Relaxed crystal structures

Nd3Ni2In2Sn5 (Cmmm), relaxed in r2SCAN:
{"group": "Cmmm", "cell": {"a": 4.578, "b": 27.758, "c": 4.511}, "sites": [["Nd", "2a", 0, 0, 0], ["Nd", "4j", 0, 0.3137, 0.5], ["Ni", "4i", 0, 0.1296, 0], ["In", "4i", 0, 0.4091, 0], ["Sn", "2c", 0.5, 0, 0.5], ["Sn", "4i", 0, 0.2182, 0], ["Sn", "4j", 0, 0.0912, 0.5]]}

NdNiIn (P-62m), relaxed in r2SCAN:
{"group": "P-62m", "cell": {"a": 7.516, "c": 3.933}, "sites": [["Nd", "3g", 0.5844, 0, 0.5], ["In", "3f", 0.2457, 0, 0], ["Ni", "1b", 0, 0, 0.5], ["Ni", "2c", "1/3", "2/3", 0]]}

Nd2Ni2Sn (Immm), relaxed in PBEsol:
{"group": "Immm", "cell": {"a": 4.275, "b": 5.657, "c": 8.542}, "sites": [["Sn", "2a", 0, 0, 0], ["Nd", "4j", 0.5, 0, 0.2977], ["Ni", "4h", 0, 0.212, 0.5]]}

Nd4Ni4In (Immm), relaxed in r2SCAN:
{"group": "Immm", "cell": {"a": 3.998, "b": 25.689, "c": 3.861}, "sites": [["In", "2a", 0, 0, 0], ["Nd", "4g", 0, 0.4245, 0], ["Ni", "4g", 0, 0.1136, 0], ["Ni", "4h", 0, 0.3319, 0.5], ["Nd", "4h", 0, 0.2, 0.5]]}

Nd2Ni2In (P4/mbm), relaxed in r2SCAN:
{"group": "P4/mbm", "cell": {"a": 7.508, "c": 3.815}, "sites": [["In", "2a", 0, 0, 0], ["Nd", "4h", 0.1783, 0.6783, 0.5], ["Ni", "4g", 0.3843, 0.8843, 0]]}

Nd2NiIn (Cmcm), relaxed in PBEsol:
{"group": "Cmcm", "cell": {"a": 3.789, "b": 26.805, "c": 3.874}, "sites": [["Ni", "4c", 0, 0.0267, 0.25], ["Nd", "4c", 0, 0.439, 0.25], ["In", "4c", 0, 0.1336, 0.25], ["Nd", "4c", 0, 0.2948, 0.25]]}

Nd2NiSn (Cmcm), relaxed in PBEsol:
{"group": "Cmcm", "cell": {"a": 3.676, "b": 24.133, "c": 4.305}, "sites": [["Ni", "4c", 0, 0.0275, 0.25], ["Nd", "4c", 0, 0.4364, 0.25], ["Sn", "4c", 0, 0.1414, 0.25], ["Nd", "4c", 0, 0.2908, 0.25]]}

Nd7Ni6In2Sn (Amm2), relaxed in r2SCAN:
{"group": "Amm2", "cell": {"a": 4.018, "b": 3.834, "c": 47.565}, "sites": [["Nd", "2a", 0, 0, 0], ["Ni", "2b", 0.5, 0, 0.5185], ["Ni", "2a", 0, 0, 0.5472], ["Nd", "2b", 0.5, 0, 0.0675], ["In", "2a", 0, 0, 0.6086], ["Nd", "2b", 0.5, 0, 0.1499], ["Ni", "2a", 0, 0, 0.6698], ["Ni", "2b", 0.5, 0, 0.6987], ["Nd", "2a", 0, 0, 0.2185], ["In", "2b", 0.5, 0, 0.7597], ["Nd", "2a", 0, 0, 0.3011], ["Ni", "2b", 0.5, 0, 0.8209], ["Ni", "2a", 0, 0, 0.8501], ["Nd", "2b", 0.5, 0, 0.3696], ["Sn", "2a", 0, 0, 0.9094], ["Nd", "2b", 0.5, 0, 0.4481]]}

Nd2Ni2In (Immm), relaxed in r2SCAN:
{"group": "Immm", "cell": {"a": 4.387, "b": 5.742, "c": 8.495}, "sites": [["In", "2a", 0, 0, 0], ["Nd", "4j", 0.5, 0, 0.2944], ["Ni", "4h", 0, 0.2082, 0.5]]}

Nd2Ni2In (I41/amd), relaxed in r2SCAN:
{"group": "I4_1/amd", "origin": 1, "cell": {"a": 3.893, "c": 29.061}, "sites": [["In", "4a", 0, 0, 0], ["Ni", "8e", 0, 0, 0.1009], ["Nd", "8e", 0, 0, 0.4322]]}
